Relaxed structures from a DFT study of S substituting for Ni at the coincidence interface of NiAl(110) with bcc Ta(110)

They can include metastable forms and reference structures, such as a clean host or a free molecule. Learned potentials proposed many of the starting structures, and made any amorphous part.

A periodic cell (Al48Ni47STa36), relaxed in r2SCAN with the first 21 atoms held:
132
Lattice="8.5906 0 0 2.8635 8.0993 0 1.9081 0.719 25.8135" pbc="T T T"
Ta 4.364 1.773 21.035
Ta 7.228 1.773 21.035
Ta 10.091 1.773 21.035
Ta 4.667 7.039 21.037
Ta 7.531 7.039 21.037
Ta 10.395 7.039 21.037
Ta 3.089 4.404 21.104
Ta 5.953 4.404 21.104
Ta 8.816 4.404 21.104
Ni 4.522 8.462 23.332
Ni 7.386 8.462 23.332
Ni 10.249 8.462 23.332
Al 3.049 2.422 23.39
Al 5.913 2.422 23.39
Al 8.776 2.422 23.39
Ni 4.52 4.415 23.36
Ni 7.384 4.415 23.36
Ni 10.247 4.415 23.36
Al 5.99 6.406 23.39
Al 8.854 6.406 23.39
Al 11.718 6.406 23.39
Al 1.171 1.668 1.6
Al 4.033 1.667 1.601
Al 6.898 1.667 1.6
Ni 2.605 3.693 1.605
Ni 5.469 3.69 1.604
Ni 8.332 3.693 1.602
Al 4.04 5.717 1.602
Al 6.903 5.716 1.603
Al 9.767 5.717 1.602
Ni 5.467 7.742 1.595
Ni 8.333 7.741 1.593
Ni 11.197 7.743 1.592
Ni 2.6 1.661 3.623
Ni 5.467 1.659 3.618
Ni 8.328 1.664 3.62
Al 4.035 3.69 3.621
Al 6.896 3.691 3.622
Al 9.76 3.691 3.621
Ni 2.603 5.719 3.619
Ni 5.465 5.717 3.621
Ni 8.33 5.718 3.624
Al 4.032 7.74 3.617
Al 6.897 7.739 3.614
Al 9.762 7.739 3.614
Al 1.168 1.663 5.641
Al 4.029 1.668 5.636
Al 6.891 1.667 5.64
Ni 2.597 3.686 5.636
Ni 5.461 3.695 5.649
Ni 8.325 3.686 5.641
Al 4.029 5.716 5.642
Al 6.896 5.715 5.641
Al 9.757 5.715 5.644
Ni 5.465 7.744 5.629
Ni 8.327 7.745 5.628
Ni 11.185 7.737 5.637
Ni 8.327 1.67 7.649
Al 4.025 7.738 7.648
Al 6.899 7.736 7.648
Ni 2.605 1.664 7.672
Ni 5.439 1.664 7.658
Al 4.024 3.691 7.654
Al 6.888 3.688 7.665
Al 9.749 3.692 7.654
Ni 2.593 5.709 7.674
Ni 5.466 5.723 7.669
Ni 8.321 5.712 7.667
Al 9.758 7.742 7.662
Al 6.858 1.657 9.645
Ni 5.468 7.717 9.643
Al 3.991 1.66 9.729
Al 9.77 1.665 9.68
Ni 8.329 3.647 9.69
Ni 2.579 3.702 9.659
Ni 5.427 3.652 9.677
Al 4.032 5.695 9.677
Al 6.897 5.695 9.691
Al 9.752 5.741 9.677
Ni 8.306 7.76 9.672
Ni 11.225 7.781 9.692
Ni 8.131 1.662 11.671
Al 3.993 3.685 11.7
Al 6.825 3.745 11.695
Al 9.704 3.823 11.663
Ni 11.222 5.659 11.748
Al 4.078 7.616 11.651
Al 6.963 7.725 11.69
Al 9.815 7.658 11.7
Ni 5.48 1.671 11.75
Ni 5.479 5.732 11.759
Ni 8.312 5.721 11.758
S 1.455 1.68 12.681
Ta 6.923 5.733 14.022
Ta 4.06 5.761 14.02
Ta 9.76 5.783 14.021
Ta 8.588 8.421 14.044
Ta 5.283 3.116 14.064
Ta 8.116 3.112 14.055
Ta 5.792 8.354 14.088
Ta 11.445 8.367 14.134
Ta 2.409 3.224 14.207
Ta 4.084 1.706 16.382
Ta 6.942 1.71 16.383
Ta 6.004 4.417 16.419
Ta 8.852 4.428 16.42
Ta 4.978 7.1 16.423
Ta 7.829 7.106 16.409
Ta 9.802 1.71 16.468
Ta 3.143 4.452 16.473
Ta 10.685 7.102 16.453
Ta 5.051 3.068 18.698
Ta 7.913 3.08 18.704
Ta 10.78 3.074 18.718
Ta 4.025 5.745 18.714
Ta 6.885 5.742 18.703
Ta 9.742 5.742 18.707
Ta 5.954 8.461 18.744
Ta 8.815 8.464 18.736
Ta 11.674 8.466 18.757
Ni 4.507 2.366 25.395
Ni 7.37 2.367 25.395
Ni 10.234 2.365 25.396
Al 5.948 4.413 25.398
Al 8.812 4.413 25.397
Al 11.676 4.413 25.398
Ni 4.527 6.462 25.396
Ni 7.391 6.461 25.396
Ni 10.254 6.462 25.397
Al 5.95 8.463 25.376
Al 8.812 8.463 25.377
Al 11.676 8.463 25.376

A periodic cell (Al48Ni47STa36), relaxed in r2SCAN with the first 21 atoms held:
132
Lattice="8.5906 0 0 2.8635 8.0993 0 1.9081 0.719 25.8135" pbc="T T T"
Ta 4.364 1.773 21.035
Ta 7.228 1.773 21.035
Ta 10.091 1.773 21.035
Ta 4.667 7.039 21.037
Ta 7.531 7.039 21.037
Ta 10.395 7.039 21.037
Ta 3.089 4.404 21.104
Ta 5.953 4.404 21.104
Ta 8.816 4.404 21.104
Ni 4.522 8.462 23.332
Ni 7.386 8.462 23.332
Ni 10.249 8.462 23.332
Al 3.049 2.422 23.39
Al 5.913 2.422 23.39
Al 8.776 2.422 23.39
Ni 4.52 4.415 23.36
Ni 7.384 4.415 23.36
Ni 10.247 4.415 23.36
Al 5.99 6.406 23.39
Al 8.854 6.406 23.39
Al 11.718 6.406 23.39
Al 1.172 1.621 1.604
Al 4.035 1.621 1.606
Al 6.9 1.621 1.605
Ni 2.606 3.645 1.606
Ni 5.471 3.645 1.601
Ni 8.334 3.647 1.603
Al 4.04 5.672 1.603
Al 6.904 5.673 1.603
Al 9.769 5.673 1.603
Ni 5.47 7.695 1.601
Ni 8.333 7.697 1.603
Ni 11.199 7.697 1.602
Ni 2.601 1.592 3.628
Ni 5.468 1.593 3.632
Ni 8.332 1.597 3.629
Al 4.035 3.623 3.618
Al 6.9 3.624 3.617
Al 9.762 3.624 3.62
Ni 2.604 5.65 3.627
Ni 5.466 5.651 3.626
Ni 8.333 5.655 3.622
Al 4.035 7.673 3.626
Al 6.898 7.673 3.624
Al 9.765 7.673 3.624
Al 4.035 1.575 5.648
Ni 2.6 3.599 5.63
Ni 5.467 3.601 5.625
Ni 8.325 3.6 5.629
Al 6.896 5.629 5.641
Al 9.766 5.626 5.65
Ni 5.465 7.662 5.649
Ni 8.331 7.653 5.641
Ni 11.19 7.652 5.645
Al 1.164 1.575 5.653
Al 6.899 1.576 5.655
Al 4.028 5.629 5.651
Al 4.032 3.575 7.636
Al 9.746 3.571 7.64
Ni 8.325 5.602 7.648
Ni 2.602 1.546 7.671
Ni 8.323 1.541 7.703
Ni 5.458 1.554 7.675
Al 6.889 3.576 7.655
Ni 2.6 5.594 7.704
Ni 5.462 5.595 7.654
Al 4.036 7.624 7.674
Al 6.901 7.623 7.681
Al 9.759 7.627 7.67
Ni 2.594 3.491 9.612
Al 1.165 1.514 9.702
Al 4.033 1.506 9.697
Al 6.873 1.55 9.695
Ni 5.41 3.563 9.676
Ni 8.327 3.565 9.674
Al 4.023 5.606 9.697
Al 6.892 5.589 9.66
Al 9.765 5.572 9.686
Ni 5.47 7.612 9.726
Ni 8.373 7.599 9.731
Ni 11.186 7.643 9.71
Ni 5.45 1.555 11.745
Al 9.617 3.446 11.654
Al 3.995 3.584 11.653
Al 6.807 3.555 11.684
Ni 8.215 5.496 11.689
Ni 5.546 5.582 11.695
Al 9.8 7.52 11.742
Al 4.133 7.595 11.742
Al 6.983 7.591 11.74
Ni 8.246 1.47 11.755
Ni 2.611 1.585 11.751
S 11.022 5.246 12.412
Ta 6.871 5.764 13.996
Ta 5.78 0.392 14.075
Ta 8.056 3.128 14.078
Ta 2.31 3.171 14.079
Ta 5.2 3.155 14.083
Ta 4.061 5.829 14.079
Ta 5.786 8.471 14.075
Ta 11.516 8.491 14.095
Ta 9.619 5.873 14.195
Ta 4.071 1.738 16.387
Ta 6.927 1.749 16.401
Ta 9.804 1.744 16.386
Ta 5.964 4.442 16.426
Ta 3.107 4.451 16.428
Ta 4.975 7.136 16.42
Ta 7.82 7.141 16.421
Ta 8.819 4.434 16.452
Ta 10.699 7.153 16.454
Ta 5.042 3.083 18.705
Ta 7.903 3.087 18.707
Ta 10.768 3.084 18.702
Ta 4.011 5.754 18.705
Ta 6.874 5.753 18.709
Ta 9.737 5.758 18.717
Ta 5.949 8.472 18.739
Ta 8.81 8.475 18.75
Ta 11.678 8.48 18.75
Ni 4.508 2.348 25.397
Ni 7.371 2.347 25.398
Ni 10.234 2.346 25.396
Al 5.949 4.394 25.398
Al 8.813 4.394 25.397
Al 11.676 4.394 25.398
Ni 4.528 6.443 25.395
Ni 7.391 6.443 25.397
Ni 10.255 6.442 25.397
Al 5.95 8.444 25.379
Al 8.814 8.444 25.38
Al 11.677 8.444 25.381

A periodic cell (Al48Ni47STa36), relaxed in r2SCAN with the first 21 atoms held:
132
Lattice="8.5906 0 0 2.8635 8.0993 0 1.9081 0.719 25.8135" pbc="T T T"
Ta 4.364 1.773 21.035
Ta 7.228 1.773 21.035
Ta 10.091 1.773 21.035
Ta 4.667 7.039 21.037
Ta 7.531 7.039 21.037
Ta 10.395 7.039 21.037
Ta 3.089 4.404 21.104
Ta 5.953 4.404 21.104
Ta 8.816 4.404 21.104
Ni 4.522 8.462 23.332
Ni 7.386 8.462 23.332
Ni 10.249 8.462 23.332
Al 3.049 2.422 23.39
Al 5.913 2.422 23.39
Al 8.776 2.422 23.39
Ni 4.52 4.415 23.36
Ni 7.384 4.415 23.36
Ni 10.247 4.415 23.36
Al 5.99 6.406 23.39
Al 8.854 6.406 23.39
Al 11.718 6.406 23.39
Al 1.178 1.67 1.607
Al 4.043 1.668 1.604
Al 6.908 1.669 1.603
Ni 2.615 3.694 1.611
Ni 5.475 3.691 1.606
Ni 8.342 3.7 1.602
Al 4.049 5.719 1.61
Al 6.909 5.719 1.605
Al 9.779 5.719 1.606
Ni 5.476 7.742 1.597
Ni 8.342 7.74 1.601
Ni 11.205 7.747 1.595
Ni 2.616 1.666 3.625
Ni 5.482 1.667 3.622
Ni 8.337 1.659 3.631
Al 4.044 3.694 3.632
Al 6.909 3.694 3.616
Al 9.778 3.689 3.63
Ni 2.613 5.715 3.629
Ni 5.483 5.732 3.639
Ni 8.341 5.72 3.624
Al 4.042 7.742 3.623
Al 6.914 7.743 3.621
Al 9.775 7.742 3.625
Al 1.172 1.658 5.638
Al 4.061 1.661 5.634
Ni 5.491 3.692 5.633
Ni 8.332 3.692 5.621
Al 4.052 5.713 5.643
Al 9.767 5.715 5.642
Ni 5.485 7.735 5.637
Ni 8.343 7.739 5.646
Al 6.911 1.665 5.659
Ni 2.615 3.679 5.687
Al 6.916 5.715 5.667
Ni 11.202 7.724 5.662
Ni 2.626 1.603 7.594
Al 9.768 3.688 7.649
Ni 2.611 5.758 7.639
Ni 5.457 1.699 7.693
Ni 8.36 1.696 7.698
Al 4.048 3.697 7.658
Al 6.914 3.695 7.664
Ni 5.453 5.684 7.701
Ni 8.38 5.687 7.704
Al 4.053 7.741 7.666
Al 6.922 7.714 7.667
Al 9.768 7.769 7.672
Al 4.115 1.626 9.695
Al 9.695 1.586 9.694
Al 6.91 1.677 9.735
Ni 5.536 3.704 9.702
Ni 8.269 3.693 9.712
Al 9.764 5.746 9.71
Al 4.069 5.776 9.704
Al 6.911 5.754 9.701
Ni 11.182 7.705 9.717
Ni 5.507 7.819 9.69
Ni 8.367 7.771 9.707
S 2.558 3.461 10.019
Al 6.87 3.772 11.747
Ni 5.473 5.782 11.722
Ni 8.347 5.772 11.723
Al 4.101 7.781 11.73
Al 6.95 7.758 11.73
Al 9.788 7.784 11.738
Ni 2.62 1.745 11.786
Ni 5.445 1.737 11.788
Ni 8.349 1.723 11.783
Al 4.087 3.833 11.83
Ni 11.215 5.863 11.837
Al 9.64 3.815 11.86
Ta 4.055 5.778 14.033
Ta 6.91 5.769 14.015
Ta 9.768 5.782 14.031
Ta 2.482 3.147 14.109
Ta 5.35 3.11 14.118
Ta 8.187 3.108 14.12
Ta 5.627 8.421 14.078
Ta 8.486 8.394 14.101
Ta 11.352 8.383 14.084
Ta 4.061 1.709 16.39
Ta 6.923 1.706 16.395
Ta 9.786 1.708 16.385
Ta 3.121 4.437 16.431
Ta 5.987 4.436 16.425
Ta 8.847 4.433 16.429
Ta 4.948 7.105 16.432
Ta 7.809 7.098 16.436
Ta 10.675 7.102 16.434
Ta 5.042 3.077 18.704
Ta 7.906 3.076 18.704
Ta 10.769 3.074 18.702
Ta 4.008 5.745 18.71
Ta 6.871 5.745 18.708
Ta 9.735 5.743 18.711
Ta 5.93 8.465 18.746
Ta 8.795 8.464 18.75
Ta 11.658 8.464 18.746
Ni 4.511 2.365 25.399
Ni 7.375 2.363 25.396
Ni 10.239 2.367 25.396
Al 5.952 4.412 25.399
Al 8.816 4.413 25.399
Al 11.682 4.413 25.399
Ni 4.532 6.461 25.4
Ni 7.394 6.458 25.399
Ni 10.258 6.461 25.4
Al 5.954 8.463 25.379
Al 8.816 8.462 25.379
Al 11.681 8.463 25.379

A slab (Al48Ni47STa36), relaxed in r2SCAN with the first 21 atoms held:
132
Lattice="8.5906 0 0 2.8635 8.0993 0 0 0 36.48" pbc="T T F"
Ta 1.503 1.775 13.38
Ta 4.367 1.775 13.38
Ta 7.23 1.775 13.38
Ta 3.086 4.408 13.448
Ta 5.95 4.408 13.448
Ta 8.814 4.408 13.448
Ta 4.67 7.041 13.38
Ta 7.533 7.041 13.38
Ta 10.397 7.041 13.38
Ni 1.654 0.359 15.676
Ni 4.518 0.359 15.676
Ni 7.381 0.359 15.676
Al 3.048 2.416 15.734
Al 5.911 2.416 15.734
Al 8.775 2.416 15.734
Ni 1.654 4.408 15.704
Ni 4.518 4.408 15.704
Ni 7.382 4.408 15.704
Al 3.125 6.4 15.734
Al 5.989 6.4 15.734
Al 8.852 6.4 15.734
S 1.185 1.704 4.824
Ta 3.064 0.373 6.447
Ta 7.883 3.042 6.444
Ta 0.156 0.273 6.474
Ta 5.92 0.359 6.497
Ta 2.195 3.145 6.472
Ta 5.026 3.054 6.497
Ta 4.068 5.751 6.525
Ta 6.904 5.77 6.475
Ta 9.742 5.792 6.526
Ta 1.189 1.71 8.723
Ta 4.052 1.708 8.724
Ta 6.916 1.711 8.722
Ta 5.955 4.412 8.719
Ta 8.807 4.411 8.72
Ta 4.986 7.116 8.736
Ta 7.837 7.113 8.734
Ta 3.1 4.421 8.767
Ta 10.693 7.103 8.783
Ta 2.169 3.073 11.048
Ta 5.028 3.081 11.043
Ta 7.893 3.079 11.039
Ta 6.87 5.738 11.046
Ta 0.221 0.365 11.097
Ta 3.085 0.36 11.09
Ta 5.952 0.36 11.094
Ta 9.729 5.731 11.054
Ta 4.006 5.751 11.053
Al 0.223 0.36 17.728
Al 3.087 0.359 17.728
Al 5.95 0.359 17.729
Ni 1.645 2.361 17.749
Ni 4.508 2.361 17.749
Ni 7.372 2.361 17.748
Al 3.086 4.408 17.749
Al 5.95 4.408 17.749
Al 8.814 4.408 17.749
Ni 4.528 6.456 17.744
Ni 7.392 6.457 17.745
Ni 10.255 6.456 17.743
Ni 1.654 0.36 19.765
Ni 4.519 0.36 19.766
Ni 7.382 0.359 19.765
Al 3.083 2.385 19.775
Al 5.948 2.385 19.775
Al 8.811 2.385 19.776
Ni 1.655 4.41 19.775
Ni 4.518 4.409 19.775
Ni 7.382 4.408 19.774
Al 3.089 6.434 19.768
Al 5.953 6.434 19.768
Al 8.817 6.433 19.768
Al 0.223 0.362 21.793
Al 3.087 0.361 21.793
Al 5.949 0.361 21.792
Ni 1.656 2.379 21.805
Ni 4.518 2.381 21.801
Ni 7.38 2.384 21.805
Al 3.088 4.409 21.797
Al 5.949 4.41 21.797
Al 8.813 4.408 21.798
Ni 4.519 6.441 21.787
Ni 7.382 6.437 21.787
Ni 10.246 6.439 21.792
Ni 1.66 0.362 23.818
Ni 4.519 0.358 23.814
Ni 7.375 0.363 23.811
Al 3.097 2.385 23.836
Al 5.939 2.386 23.836
Al 8.813 2.386 23.833
Ni 1.661 4.408 23.818
Ni 4.517 4.413 23.823
Ni 7.377 4.41 23.826
Al 3.086 6.438 23.815
Al 5.95 6.435 23.815
Al 8.814 6.432 23.815
Al 0.222 0.366 25.826
Al 3.089 0.363 25.841
Al 5.947 0.36 25.836
Al 3.089 4.412 25.84
Al 5.948 4.41 25.845
Al 8.814 4.406 25.83
Ni 4.518 6.443 25.847
Ni 7.382 6.43 25.847
Ni 10.245 6.436 25.848
Ni 1.68 2.391 25.865
Ni 4.518 2.387 25.926
Ni 7.356 2.381 25.865
Ni 4.522 0.349 27.837
Ni 1.646 0.362 27.84
Ni 7.384 0.377 27.834
Al 8.814 2.386 27.828
Ni 1.653 4.396 27.838
Ni 4.514 4.424 27.841
Ni 7.391 4.411 27.844
Al 3.081 6.443 27.864
Al 5.95 6.437 27.869
Al 8.82 6.43 27.864
Al 3.121 2.378 27.972
Al 5.915 2.394 27.972
Ni 1.564 2.384 29.765
Ni 7.473 2.389 29.765
Ni 4.5 6.358 29.789
Ni 10.246 6.436 29.778
Ni 7.4 6.514 29.788
Al 3.034 0.352 29.917
Al 5.989 0.385 29.916
Al 3.048 4.387 29.918
Al 6.002 4.42 29.918
Al 0.231 0.332 29.99
Al 8.806 4.441 29.991

A slab (Al48Ni47STa36), relaxed in r2SCAN with the first 21 atoms held:
132
Lattice="8.5906 0 0 2.8635 8.0993 0 0 0 36.48" pbc="T T F"
Ta 1.503 1.775 13.38
Ta 4.367 1.775 13.38
Ta 7.23 1.775 13.38
Ta 3.086 4.408 13.448
Ta 5.95 4.408 13.448
Ta 8.814 4.408 13.448
Ta 4.67 7.041 13.38
Ta 7.533 7.041 13.38
Ta 10.397 7.041 13.38
Ni 1.654 0.359 15.676
Ni 4.518 0.359 15.676
Ni 7.381 0.359 15.676
Al 3.048 2.416 15.734
Al 5.911 2.416 15.734
Al 8.775 2.416 15.734
Ni 1.654 4.408 15.704
Ni 4.518 4.408 15.704
Ni 7.382 4.408 15.704
Al 3.125 6.4 15.734
Al 5.989 6.4 15.734
Al 8.852 6.4 15.734
Ta 0.223 0.358 6.505
Ta 3.087 0.358 6.505
Ta 5.95 0.358 6.505
Ta 2.131 3.047 6.504
Ta 4.994 3.047 6.503
Ta 7.858 3.047 6.503
Ta 4.043 5.769 6.503
Ta 6.907 5.769 6.503
Ta 9.77 5.769 6.503
Ta 1.19 1.705 8.745
Ta 4.054 1.705 8.745
Ta 6.917 1.705 8.744
Ta 3.087 4.408 8.726
Ta 5.95 4.408 8.726
Ta 8.814 4.408 8.726
Ta 4.983 7.11 8.744
Ta 7.847 7.111 8.745
Ta 10.71 7.111 8.745
Ta 2.167 3.079 11.049
Ta 5.031 3.079 11.049
Ta 7.895 3.079 11.049
Ta 4.006 5.737 11.049
Ta 6.87 5.737 11.049
Ta 9.733 5.737 11.049
Ta 0.223 0.358 11.101
Ta 3.087 0.358 11.101
Ta 5.95 0.358 11.101
Al 0.222 0.358 17.728
Al 3.086 0.359 17.728
Al 5.95 0.359 17.729
Ni 1.645 2.36 17.747
Ni 4.508 2.361 17.747
Ni 7.372 2.361 17.747
Al 3.087 4.408 17.75
Al 5.95 4.408 17.749
Al 8.813 4.408 17.749
Ni 4.528 6.456 17.745
Ni 7.392 6.456 17.747
Ni 10.255 6.455 17.745
Ni 1.654 0.36 19.766
Ni 4.518 0.36 19.767
Ni 7.382 0.356 19.768
Al 3.084 2.384 19.772
Al 5.948 2.384 19.772
Al 8.81 2.384 19.773
Ni 1.654 4.407 19.774
Ni 4.518 4.408 19.777
Ni 7.382 4.408 19.776
Al 3.089 6.432 19.77
Al 5.952 6.433 19.769
Al 8.817 6.432 19.77
Al 0.223 0.36 21.794
Al 3.085 0.359 21.793
Al 5.951 0.359 21.792
Ni 1.654 2.381 21.798
Ni 4.519 2.377 21.798
Ni 7.38 2.38 21.798
Al 3.088 4.408 21.797
Al 5.951 4.407 21.799
Al 8.812 4.407 21.799
Ni 4.519 6.439 21.792
Ni 7.382 6.436 21.791
Ni 10.246 6.435 21.796
Ni 1.654 0.357 23.818
Ni 4.521 0.353 23.808
Ni 7.379 0.359 23.815
Al 3.095 2.382 23.828
Al 5.946 2.383 23.83
Al 8.809 2.385 23.828
Ni 1.657 4.409 23.815
Ni 4.519 4.407 23.819
Ni 7.378 4.412 23.831
Al 3.089 6.434 23.82
Al 5.947 6.433 23.82
Al 8.815 6.43 23.82
Al 0.232 0.363 25.838
Al 3.084 0.359 25.837
Al 5.943 0.358 25.838
Ni 1.672 2.385 25.841
Al 3.084 4.407 25.839
Al 5.944 4.404 25.846
Al 8.823 4.405 25.841
Ni 4.525 2.385 25.897
Ni 7.358 2.378 25.874
Ni 4.515 6.431 25.865
Ni 7.38 6.436 25.851
Ni 10.251 6.432 25.852
Ni 4.5 0.347 27.85
Ni 7.377 0.364 27.825
Al 8.825 2.38 27.819
Ni 7.386 4.406 27.834
Ni 1.685 0.354 27.895
Al 3.088 2.378 27.903
Ni 1.684 4.394 27.887
Ni 4.493 4.423 27.861
Al 3.085 6.448 27.863
Al 5.956 6.424 27.86
Al 8.821 6.423 27.857
Al 5.895 2.388 27.97
Ni 7.475 2.38 29.735
Ni 1.496 2.379 29.828
Ni 4.527 6.387 29.787
Ni 10.262 6.396 29.776
Ni 7.396 6.508 29.778
Al 6.009 0.36 29.899
Al 6.013 4.421 29.905
Al 0.205 0.306 29.978
Al 3.101 0.375 29.985
Al 3.117 4.373 29.984
Al 8.78 4.451 29.973
S 3.206 2.376 31.255
